Relaxed surfaces of PtBi2Hg2Pd (P-1)

Miller indices refer to the conventional cell with roughly a = 6.7 Å, b = 6.7 Å, c = 30.3 Å, alpha = 93.2°, beta = 90.0°, gamma = 90.0°. A slab's termination, or an adsorbate's site, needn't be the most stable one. Unless it was free, the lattice is the bulk crystal's, which may come from another functional.

A (001) slab (20 Bi, 20 Hg, 10 Pd and 10 Pt atoms), relaxed in RPBE with the first 44 atoms held:
60
Lattice="6.9909 0 0 0.0148 7.0011 0 0 0 43.2714" pbc="T T F"
Bi 4.915 1.104 10.486
Bi 1.426 2.748 10.477
Pt 2.336 0.162 11.283
Pt 5.835 3.691 11.271
Bi 3.271 4.61 12.144
Bi 6.773 6.241 12.148
Bi 3.226 1.107 13.833
Bi 6.728 2.748 13.826
Pt 5.812 0.178 14.678
Pt 2.324 3.679 14.678
Bi 4.912 4.61 15.531
Bi 1.423 6.251 15.524
Bi 4.867 1.117 17.209
Bi 1.378 2.748 17.213
Pt 2.298 0.195 18.074
Pt 5.805 3.666 18.085
Bi 3.223 4.61 18.879
Bi 6.725 6.254 18.871
Bi 3.126 1.108 20.649
Bi 6.65 2.758 20.65
Pt 5.684 0.237 21.37
Pt 2.218 3.638 21.414
Bi 4.724 4.73 22.127
Bi 1.192 6.15 22.08
Hg 5.028 1.12 24.056
Hg 2.152 2.647 24.115
Hg 6.321 4.005 24.733
Hg 3.468 5.478 24.913
Hg 0.762 6.896 24.979
Pd 3.071 0.934 26.297
Pd 6.915 1.995 26.629
Pd 4.252 3.441 26.7
Pd 1.373 4.595 26.654
Pd 5.597 6.235 26.701
Hg 2.108 2.595 28.546
Hg 0.753 6.878 28.514
Hg 4.88 1.292 28.602
Hg 6.301 4.099 28.642
Hg 3.453 5.51 28.565
Hg 2.078 2.744 31.495
Hg 3.521 5.527 31.533
Hg 0.672 6.937 31.455
Hg 4.85 1.44 31.552
Hg 6.22 4.159 31.584
Bi 4.01 1.269 7.197
Bi 0.519 2.578 7.198
Pt 6.395 0.24 8.266
Pt 2.908 3.614 8.262
Bi 5.501 4.579 8.609
Bi 2.012 6.277 8.617
Pd 2.75 0.64 33.46
Pd 6.984 2.039 33.477
Pd 4.134 3.464 33.537
Pd 1.382 4.856 33.457
Pd 5.584 6.296 33.478
Hg 4.858 1.364 35.433
Hg 2.053 2.748 35.44
Hg 6.271 4.163 35.407
Hg 3.473 5.574 35.436
Hg 0.687 6.95 35.428

A (001) slab with O added as an adsorbate (20 Bi, 20 Hg, 1 O, 10 Pd and 10 Pt atoms), relaxed in RPBE with the first 52 atoms held:
61
Lattice="6.9909 0 0 0.0148 7.0011 0 0 0 43.2714" pbc="T T F"
Hg 4.858 1.364 6.589
Hg 2.053 2.748 6.582
Hg 6.271 4.163 6.614
Hg 3.473 5.574 6.586
Hg 0.687 6.95 6.594
Pd 6.984 2.039 8.545
Pd 4.134 3.464 8.485
Pd 5.584 6.296 8.543
Pd 2.75 0.64 8.562
Pd 1.382 4.856 8.564
Hg 6.22 4.159 10.437
Hg 4.85 1.44 10.469
Hg 2.078 2.744 10.526
Hg 3.521 5.527 10.488
Hg 0.672 6.937 10.566
Hg 4.88 1.292 13.419
Hg 6.301 4.099 13.379
Hg 2.108 2.595 13.476
Hg 3.453 5.51 13.457
Hg 0.753 6.878 13.508
Pd 4.252 3.441 15.321
Pd 5.597 6.235 15.32
Pd 6.915 1.995 15.393
Pd 1.373 4.595 15.367
Pd 3.071 0.934 15.724
Hg 0.762 6.896 17.042
Hg 3.468 5.478 17.108
Hg 6.321 4.005 17.288
Hg 2.152 2.647 17.906
Hg 5.028 1.12 17.965
Bi 4.724 4.73 19.895
Bi 1.192 6.15 19.942
Pt 2.218 3.638 20.607
Pt 5.684 0.237 20.652
Bi 3.126 1.108 21.373
Bi 6.65 2.758 21.372
Bi 3.223 4.61 23.142
Bi 6.725 6.254 23.15
Pt 2.298 0.195 23.947
Pt 5.805 3.666 23.936
Bi 4.867 1.117 24.812
Bi 1.378 2.748 24.809
Bi 4.912 4.61 26.49
Bi 1.423 6.251 26.497
Pt 5.812 0.178 27.343
Pt 2.324 3.679 27.343
Bi 3.226 1.107 28.189
Bi 6.728 2.748 28.196
Bi 3.271 4.61 29.877
Bi 6.773 6.241 29.874
Pt 2.336 0.162 30.739
Pt 5.835 3.691 30.75
Bi 4.825 1.171 31.53
Bi 1.348 2.653 31.552
Bi 1.773 6.089 33.268
Bi 5.533 4.509 33.438
Pt 6.216 0.21 33.709
Pt 2.926 3.603 33.692
O 2.413 0.397 34.933
Bi 0.823 2.231 34.889
Bi 4.268 1.581 35.082

A (001) slab with O added as an adsorbate (20 Bi, 20 Hg, 1 O, 10 Pd and 10 Pt atoms), relaxed in RPBE with the first 52 atoms held:
61
Lattice="6.9909 0 0 0.0148 7.0011 0 0 0 43.2714" pbc="T T F"
Hg 4.858 1.364 6.589
Hg 2.053 2.748 6.582
Hg 6.271 4.163 6.614
Hg 3.473 5.574 6.586
Hg 0.687 6.95 6.594
Pd 6.984 2.039 8.545
Pd 4.134 3.464 8.485
Pd 5.584 6.296 8.543
Pd 2.75 0.64 8.562
Pd 1.382 4.856 8.564
Hg 6.22 4.159 10.437
Hg 4.85 1.44 10.469
Hg 2.078 2.744 10.526
Hg 3.521 5.527 10.488
Hg 0.672 6.937 10.566
Hg 4.88 1.292 13.419
Hg 6.301 4.099 13.379
Hg 2.108 2.595 13.476
Hg 3.453 5.51 13.457
Hg 0.753 6.878 13.508
Pd 4.252 3.441 15.321
Pd 5.597 6.235 15.32
Pd 6.915 1.995 15.393
Pd 1.373 4.595 15.367
Pd 3.071 0.934 15.724
Hg 0.762 6.896 17.042
Hg 3.468 5.478 17.108
Hg 6.321 4.005 17.288
Hg 2.152 2.647 17.906
Hg 5.028 1.12 17.965
Bi 4.724 4.73 19.895
Bi 1.192 6.15 19.942
Pt 2.218 3.638 20.607
Pt 5.684 0.237 20.652
Bi 3.126 1.108 21.373
Bi 6.65 2.758 21.372
Bi 3.223 4.61 23.142
Bi 6.725 6.254 23.15
Pt 2.298 0.195 23.947
Pt 5.805 3.666 23.936
Bi 4.867 1.117 24.812
Bi 1.378 2.748 24.809
Bi 4.912 4.61 26.49
Bi 1.423 6.251 26.497
Pt 5.812 0.178 27.343
Pt 2.324 3.679 27.343
Bi 3.226 1.107 28.189
Bi 6.728 2.748 28.196
Bi 3.271 4.61 29.877
Bi 6.773 6.241 29.874
Pt 2.336 0.162 30.739
Pt 5.835 3.691 30.75
Bi 1.351 2.653 31.511
Bi 4.83 1.18 31.562
Bi 1.758 6.093 33.309
Bi 5.425 4.585 33.396
Pt 2.847 3.536 33.696
Pt 6.245 0.275 33.756
Bi 0.501 2.571 34.815
O 2.678 6.997 35.008
Bi 4.129 1.505 35.102

A (001) slab (20 Bi, 20 Hg, 10 Pd and 10 Pt atoms), relaxed in RPBE with the first 52 atoms held:
60
Lattice="6.9909 0 0 0.0148 7.0011 0 0 0 43.2714" pbc="T T F"
Hg 4.858 1.364 6.589
Hg 2.053 2.748 6.582
Hg 6.271 4.163 6.614
Hg 3.473 5.574 6.586
Hg 0.687 6.95 6.594
Pd 6.984 2.039 8.545
Pd 4.134 3.464 8.485
Pd 5.584 6.296 8.543
Pd 2.75 0.64 8.562
Pd 1.382 4.856 8.564
Hg 6.22 4.159 10.437
Hg 4.85 1.44 10.469
Hg 2.078 2.744 10.526
Hg 3.521 5.527 10.488
Hg 0.672 6.937 10.566
Hg 4.88 1.292 13.419
Hg 6.301 4.099 13.379
Hg 2.108 2.595 13.476
Hg 3.453 5.51 13.457
Hg 0.753 6.878 13.508
Pd 4.252 3.441 15.321
Pd 5.597 6.235 15.32
Pd 6.915 1.995 15.393
Pd 1.373 4.595 15.367
Pd 3.071 0.934 15.724
Hg 0.762 6.896 17.042
Hg 3.468 5.478 17.108
Hg 6.321 4.005 17.288
Hg 2.152 2.647 17.906
Hg 5.028 1.12 17.965
Bi 4.724 4.73 19.895
Bi 1.192 6.15 19.942
Pt 2.218 3.638 20.607
Pt 5.684 0.237 20.652
Bi 3.126 1.108 21.373
Bi 6.65 2.758 21.372
Bi 3.223 4.61 23.142
Bi 6.725 6.254 23.15
Pt 2.298 0.195 23.947
Pt 5.805 3.666 23.936
Bi 4.867 1.117 24.812
Bi 1.378 2.748 24.809
Bi 4.912 4.61 26.49
Bi 1.423 6.251 26.497
Pt 5.812 0.178 27.343
Pt 2.324 3.679 27.343
Bi 3.226 1.107 28.189
Bi 6.728 2.748 28.196
Bi 3.271 4.61 29.877
Bi 6.773 6.241 29.874
Pt 2.336 0.162 30.739
Pt 5.835 3.691 30.75
Bi 4.86 1.16 31.532
Bi 1.369 2.691 31.532
Bi 5.493 4.585 33.406
Bi 2.003 6.268 33.397
Pt 6.384 0.247 33.715
Pt 2.897 3.6 33.714
Bi 4.007 1.277 34.812
Bi 0.519 2.564 34.809

A (001) slab with O2H added as an adsorbate (20 Bi, 1 H, 20 Hg, 2 O, 10 Pd and 10 Pt atoms), relaxed in RPBE with the first 50 atoms held:
63
Lattice="6.9909 0 0 0.0148 7.0011 0 0 0 43.2714" pbc="T T F"
Bi 4.01 1.269 5.947
Bi 0.519 2.578 5.948
Pt 6.395 0.24 7.016
Pt 2.908 3.614 7.012
Bi 5.501 4.579 7.359
Bi 2.012 6.277 7.367
Bi 4.915 1.104 9.236
Bi 1.426 2.748 9.227
Pt 2.336 0.162 10.033
Pt 5.835 3.691 10.021
Bi 3.271 4.61 10.894
Bi 6.773 6.241 10.898
Bi 3.226 1.107 12.583
Bi 6.728 2.748 12.576
Pt 5.812 0.178 13.428
Pt 2.324 3.679 13.428
Bi 4.912 4.61 14.281
Bi 1.423 6.251 14.274
Bi 4.867 1.117 15.959
Bi 1.378 2.748 15.963
Pt 2.298 0.195 16.824
Pt 5.805 3.666 16.835
Bi 3.223 4.61 17.629
Bi 6.725 6.254 17.621
Bi 3.126 1.108 19.399
Bi 6.65 2.758 19.4
Pt 5.684 0.237 20.12
Pt 2.218 3.638 20.164
Bi 1.192 6.15 20.83
Bi 4.724 4.73 20.877
Hg 5.028 1.12 22.806
Hg 2.152 2.647 22.865
Hg 6.321 4.005 23.483
Hg 3.468 5.478 23.663
Hg 0.762 6.896 23.729
Pd 3.071 0.934 25.047
Pd 6.915 1.995 25.379
Pd 1.373 4.595 25.404
Pd 4.252 3.441 25.45
Pd 5.597 6.235 25.451
Hg 2.108 2.595 27.296
Hg 3.453 5.51 27.315
Hg 0.753 6.878 27.264
Hg 4.88 1.292 27.352
Hg 6.301 4.099 27.392
Hg 2.078 2.744 30.245
Hg 0.672 6.937 30.205
Hg 4.85 1.44 30.302
Hg 6.22 4.159 30.334
Hg 3.521 5.527 30.283
Pd 6.979 1.992 32.222
Pd 1.369 4.908 32.197
Pd 5.594 6.336 32.224
Pd 2.764 0.645 32.273
Pd 4.14 3.419 32.277
Hg 6.272 4.159 34.085
Hg 3.518 5.536 34.15
Hg 4.799 1.396 34.189
Hg 2.009 2.782 34.161
Hg 0.757 6.907 34.179
O 6.34 0.774 35.942
O 5.855 6.782 36.909
H 6.053 0.245 37.74

A (001) slab with O2H added as an adsorbate (20 Bi, 1 H, 20 Hg, 2 O, 10 Pd and 10 Pt atoms), relaxed in RPBE with the first 52 atoms held:
63
Lattice="6.9909 0 0 0.0148 7.0011 0 0 0 43.2714" pbc="T T F"
Hg 4.858 1.364 6.589
Hg 2.053 2.748 6.582
Hg 6.271 4.163 6.614
Hg 3.473 5.574 6.586
Hg 0.687 6.95 6.594
Pd 6.984 2.039 8.545
Pd 4.134 3.464 8.485
Pd 5.584 6.296 8.543
Pd 2.75 0.64 8.562
Pd 1.382 4.856 8.564
Hg 6.22 4.159 10.437
Hg 4.85 1.44 10.469
Hg 2.078 2.744 10.526
Hg 3.521 5.527 10.488
Hg 0.672 6.937 10.566
Hg 4.88 1.292 13.419
Hg 6.301 4.099 13.379
Hg 2.108 2.595 13.476
Hg 3.453 5.51 13.457
Hg 0.753 6.878 13.508
Pd 4.252 3.441 15.321
Pd 5.597 6.235 15.32
Pd 6.915 1.995 15.393
Pd 1.373 4.595 15.367
Pd 3.071 0.934 15.724
Hg 0.762 6.896 17.042
Hg 3.468 5.478 17.108
Hg 6.321 4.005 17.288
Hg 2.152 2.647 17.906
Hg 5.028 1.12 17.965
Bi 4.724 4.73 19.895
Bi 1.192 6.15 19.942
Pt 2.218 3.638 20.607
Pt 5.684 0.237 20.652
Bi 3.126 1.108 21.373
Bi 6.65 2.758 21.372
Bi 3.223 4.61 23.142
Bi 6.725 6.254 23.15
Pt 2.298 0.195 23.947
Pt 5.805 3.666 23.936
Bi 4.867 1.117 24.812
Bi 1.378 2.748 24.809
Bi 4.912 4.61 26.49
Bi 1.423 6.251 26.497
Pt 5.812 0.178 27.343
Pt 2.324 3.679 27.343
Bi 3.226 1.107 28.189
Bi 6.728 2.748 28.196
Bi 3.271 4.61 29.877
Bi 6.773 6.241 29.874
Pt 2.336 0.162 30.739
Pt 5.835 3.691 30.75
Bi 4.822 1.238 31.493
Bi 1.332 2.605 31.625
Pt 0.077 0.384 33.161
Pt 3.555 3.568 33.262
Bi 6.103 4.728 33.391
Bi 2.657 6.276 33.601
Bi 4.884 1.383 34.679
Bi 1.392 3.005 34.913
O 1.95 5.163 35.752
H 0.448 6.352 35.855
O 0.898 5.809 36.545
